Relaxed surfaces of ZnGeN2 (Pna21)

Miller indices refer to the conventional cell with roughly a = 5.5 Å, b = 6.4 Å, c = 5.2 Å. A slab's termination, or an adsorbate's site, needn't be the most stable one. Unless it was free, the lattice is the bulk crystal's, which may come from another functional.

A (100) slab (8 Ge, 16 N and 8 Zn atoms), relaxed in r2SCAN+rVV10:
32
Lattice="5.1831 0 0 0 6.4174 0 0 0 23.1613" pbc="T T F"
N 4.615 4.074 6.94
N 4.437 0.724 7.221
Zn 2.752 4.003 7.24
Ge 2.7 0.764 7.422
Zn 5.169 2.46 7.831
Ge 5.129 5.531 7.821
N 1.821 5.668 7.818
N 1.994 2.317 8.046
N 4.624 5.544 9.687
Zn 2.601 5.617 9.831
Ge 2.593 2.431 9.857
N 4.437 2.512 9.876
Zn 5.168 0.81 10.635
N 1.84 3.939 10.587
Ge 5.158 4.035 10.618
N 2.018 0.911 10.751
N 4.61 4.119 12.41
Ge 2.567 0.826 12.543
Zn 2.576 4.019 12.527
N 4.432 0.73 12.574
Zn 0.009 2.408 13.33
Ge 0.001 5.64 13.305
N 1.846 5.72 13.286
N 2.033 2.335 13.475
N 4.585 5.526 15.115
Ge 2.537 2.322 15.34
N 4.413 2.459 15.343
Zn 2.577 5.669 15.33
Ge 0.108 3.972 15.74
Zn 0.161 0.794 15.922
N 1.845 3.932 15.94
N 2.024 0.865 16.222

A (120) slab (16 Ge, 32 N and 16 Zn atoms), relaxed in r2SCAN+rVV10:
64
Lattice="5.1831 0 0 0 12.6332 0 0 0 23.4049" pbc="T T F"
N 2.01 3.281 7.005
N 1.906 12.586 6.956
N 2.007 6.302 7.246
N 1.856 9.324 7.191
Zn 0.154 3.135 7.304
Zn 0.105 6.271 7.386
Ge 0.129 9.438 7.431
Ge 0.236 12.592 7.366
Zn 2.595 1.614 7.762
Zn 2.591 11.039 7.893
N 4.573 11.02 7.871
Ge 2.54 4.684 7.965
Ge 2.552 7.834 8.007
N 4.419 7.97 7.953
N 4.58 1.421 8.06
N 4.415 4.711 8.157
N 1.839 4.656 9.754
N 2.03 7.943 9.826
N 1.829 1.39 9.878
Ge 5.168 1.504 9.873
Ge 5.173 4.628 9.873
Zn 0.007 7.795 9.944
Zn 0.001 11.016 9.972
N 2.017 11.001 9.963
N 4.418 0.048 10.735
Zn 2.549 3.069 10.742
N 4.582 3.059 10.674
N 4.595 6.114 10.842
Zn 2.562 6.209 10.766
Ge 2.578 9.429 10.777
Ge 2.555 12.597 10.766
N 4.444 9.414 10.908
N 1.852 9.333 12.497
N 2.003 0 12.563
Ge 5.146 6.15 12.639
Ge 5.169 9.317 12.628
Zn 5.153 12.537 12.639
Zn 5.141 3.044 12.663
N 1.99 3.054 12.731
N 1.826 6.065 12.67
Zn 2.593 7.731 13.432
N 4.609 7.745 13.441
Ge 2.582 1.485 13.532
Ge 2.577 4.609 13.532
N 4.421 4.724 13.527
Zn 2.598 10.952 13.461
N 4.621 10.803 13.579
N 4.431 1.458 13.651
N 1.824 1.402 15.248
N 1.989 4.692 15.345
Ge 5.132 1.429 15.439
Ge 5.143 10.912 15.398
N 1.982 7.727 15.534
Zn 5.182 7.708 15.512
N 1.828 10.777 15.452
Zn 0.004 4.5 15.643
Ge 2.827 6.154 16.039
Ge 2.721 9.308 15.974
Zn 2.696 12.476 16.019
Zn 2.746 2.979 16.101
N 4.448 9.422 16.214
N 4.599 12.444 16.159
N 4.601 2.833 16.4
N 4.497 6.16 16.449

A (010) slab (8 Ge, 16 N and 8 Zn atoms), relaxed in r2SCAN+rVV10:
32
Lattice="5.1831 0 0 0 5.4409 0 0 0 25.3608" pbc="T T F"
N 2.014 3.187 6.904
Zn 0.136 3.294 7.205
N 4.422 5.05 7.197
Ge 2.669 4.757 7.333
N 1.839 0.397 8.569
Zn 2.587 2.253 8.595
Ge 5.159 0.441 8.658
N 4.608 2.206 8.764
N 4.617 4.934 10.19
Ge 5.176 3.159 10.275
Zn 2.58 5.007 10.313
N 1.854 3.1 10.356
N 4.441 2.378 11.781
Zn 5.17 0.476 11.881
Ge 2.582 2.329 11.87
N 2.02 0.559 11.984
N 2.02 3.28 13.376
Zn 5.17 3.196 13.48
Ge 2.582 5.05 13.491
N 4.441 5.099 13.58
N 1.854 0.379 15.005
Zn 2.58 2.287 15.048
Ge 5.176 0.439 15.085
N 4.617 2.214 15.171
N 4.608 4.927 16.597
Ge 5.159 3.162 16.703
N 1.839 3.118 16.792
Zn 2.587 4.973 16.765
Ge 2.669 2.036 18.028
Zn 0.136 0.573 18.155
N 4.422 2.329 18.164
N 2.014 0.466 18.457

A (010) slab (12 Ge, 24 N and 12 Zn atoms), relaxed in r2SCAN+rVV10 with the first 24 atoms held:
48
Lattice="5.1831 0 0 0 5.4409 0 0 0 31.7782" pbc="T T F"
N 4.456 2.358 11.785
Zn 5.182 0.453 11.875
Ge 2.594 2.303 11.881
N 2.032 0.53 11.973
N 2.032 3.25 13.387
Zn 5.182 3.174 13.485
Ge 2.594 5.023 13.48
N 4.456 5.078 13.575
N 1.865 0.363 14.994
Ge 0.003 0.418 15.09
Zn 2.59 2.267 15.084
N 4.623 2.19 15.182
N 4.623 4.911 16.596
Ge 0.003 3.138 16.688
Zn 2.59 4.988 16.694
N 1.865 3.083 16.784
N 4.456 2.358 18.203
Zn 5.182 0.453 18.293
Ge 2.594 2.303 18.298
N 2.032 0.53 18.391
N 2.032 3.25 19.805
Zn 5.182 3.174 19.903
Ge 2.594 5.023 19.897
N 4.456 5.078 19.993
N 2.028 3.158 6.906
Zn 0.151 3.268 7.207
N 4.436 5.024 7.195
Ge 2.683 4.729 7.331
N 1.854 0.371 8.566
Zn 2.602 2.227 8.601
Ge 5.173 0.416 8.656
N 4.622 2.18 8.766
N 4.631 4.909 10.188
Ge 0.009 3.134 10.278
Zn 2.596 4.978 10.307
N 1.869 3.072 10.362
N 1.869 0.351 21.416
Ge 0.009 0.414 21.501
Zn 2.596 2.257 21.471
N 4.631 2.188 21.59
N 4.622 4.901 23.012
Ge 5.173 3.136 23.122
N 1.854 3.091 23.212
Zn 2.602 4.947 23.177
Ge 2.683 2.009 24.447
Zn 0.151 0.547 24.571
N 4.436 2.303 24.583
N 2.028 0.438 24.872

A (100) slab (12 Ge, 24 N and 12 Zn atoms), relaxed in r2SCAN+rVV10 with the first 24 atoms held:
48
Lattice="5.1831 0 0 0 6.4174 0 0 0 28.6022" pbc="T T F"
N 1.865 3.918 10.583
Ge 0.003 4.014 10.638
Zn 5.182 0.799 10.674
N 2.032 0.897 10.75
N 4.623 4.106 12.411
Ge 2.594 0.805 12.523
Zn 2.59 4.008 12.488
N 4.456 0.709 12.578
N 1.865 5.708 13.304
Zn 5.182 2.409 13.394
Ge 0.003 5.612 13.359
N 2.032 2.311 13.471
N 4.623 5.52 15.131
Ge 2.594 2.404 15.243
Zn 2.59 5.618 15.208
N 4.456 2.499 15.298
N 1.865 3.918 16.024
Zn 5.182 0.799 16.115
Ge 0.003 4.014 16.079
N 2.032 0.897 16.191
Zn 2.59 4.008 17.928
N 4.623 4.106 17.852
N 4.456 0.709 18.019
Ge 2.594 0.805 17.964
N 4.643 4.059 6.949
N 4.463 0.706 7.228
Zn 2.779 3.987 7.241
Ge 2.725 0.747 7.422
Zn 0.009 2.443 7.842
Ge 5.155 5.515 7.837
N 1.848 5.652 7.825
N 2.019 2.3 8.047
N 4.655 5.526 9.7
Zn 2.631 5.6 9.827
Ge 2.621 2.412 9.851
N 4.463 2.494 9.882
N 1.872 5.702 18.72
Zn 0.039 2.392 18.775
Ge 0.03 5.621 18.751
N 2.063 2.318 18.902
N 4.611 5.509 20.556
Ge 2.563 2.306 20.765
N 4.439 2.443 20.778
Zn 2.6 5.652 20.76
Ge 0.134 3.955 21.18
Zn 0.188 0.779 21.361
N 1.871 3.915 21.374
N 2.052 0.851 21.654

A (120) slab (24 Ge, 48 N and 24 Zn atoms), relaxed in r2SCAN+rVV10 with the first 32 atoms held:
96
Lattice="5.1831 0 0 0 12.6332 0 0 0 28.9326" pbc="T T F"
N 1.865 9.326 12.498
Zn 5.182 3.041 12.621
Ge 0.003 6.169 12.603
Ge 0.003 9.324 12.608
Zn 5.182 12.513 12.626
N 2.032 12.629 12.581
N 2.032 3.057 12.745
N 1.865 6.073 12.658
N 4.623 7.743 13.424
N 4.456 4.727 13.511
Zn 2.59 7.759 13.547
Zn 2.59 10.92 13.543
Ge 2.594 1.476 13.561
Ge 2.594 4.631 13.566
N 4.623 10.804 13.588
N 4.456 1.474 13.671
N 1.865 1.379 15.262
N 2.032 4.682 15.345
Ge 0.003 1.378 15.372
Zn 5.182 4.567 15.39
Zn 5.182 7.728 15.385
N 1.865 10.76 15.422
Ge 0.003 10.856 15.367
N 2.032 7.744 15.508
N 4.623 12.429 16.188
Zn 2.59 2.973 16.307
Ge 2.594 6.162 16.324
Ge 2.594 9.318 16.329
N 4.456 9.414 16.275
Zn 2.59 12.446 16.311
N 4.623 2.858 16.352
N 4.456 6.161 16.435
N 2.033 3.276 7.006
N 1.926 12.586 6.961
N 2.029 6.301 7.243
N 1.875 9.327 7.189
Zn 0.177 3.129 7.301
Zn 0.125 6.272 7.379
Ge 0.148 9.439 7.425
Ge 0.255 12.59 7.364
Zn 2.614 1.611 7.775
N 4.438 7.97 7.945
Zn 2.608 11.039 7.906
N 4.591 11.019 7.872
Ge 2.563 4.683 7.963
Ge 2.57 7.835 8.005
N 4.601 1.418 8.065
N 4.439 4.709 8.15
N 1.866 4.654 9.753
N 2.048 7.945 9.821
N 1.854 1.388 9.887
Ge 0.01 1.499 9.873
Ge 0.018 4.627 9.861
Zn 0.026 7.802 9.931
Zn 0.019 11.017 9.967
N 2.035 11.004 9.97
N 4.439 0.051 10.747
N 4.606 3.06 10.668
Zn 2.57 3.071 10.754
N 4.617 6.112 10.826
Zn 2.584 6.217 10.769
Ge 2.587 9.427 10.79
Ge 2.573 12.594 10.785
N 4.456 9.416 10.899
N 1.864 6.071 18.033
Ge 5.164 2.893 18.147
Ge 5.178 6.06 18.142
N 2.026 9.374 18.106
N 1.847 2.803 18.185
Zn 5.175 9.269 18.164
Zn 5.162 12.415 18.179
N 2.015 12.427 18.264
N 4.445 1.465 19.046
Zn 2.611 4.47 18.965
N 4.627 4.483 18.963
Zn 2.618 7.685 19.001
Ge 2.602 1.354 19.06
N 4.64 7.541 19.111
Ge 2.61 10.859 19.072
N 4.458 10.832 19.18
N 1.847 10.778 20.783
N 2.009 1.435 20.868
Ge 5.161 7.651 20.927
Zn 0.016 4.448 21.026
N 1.846 7.517 20.988
Ge 5.154 10.804 20.969
N 2 4.467 21.061
Zn 0.023 1.243 21.158
Ge 2.739 6.048 21.508
Ge 2.846 2.897 21.569
Zn 2.717 9.215 21.554
Zn 2.768 12.357 21.632
N 4.467 6.16 21.744
N 4.62 9.185 21.69
N 4.624 12.211 21.926
N 4.517 2.901 21.971
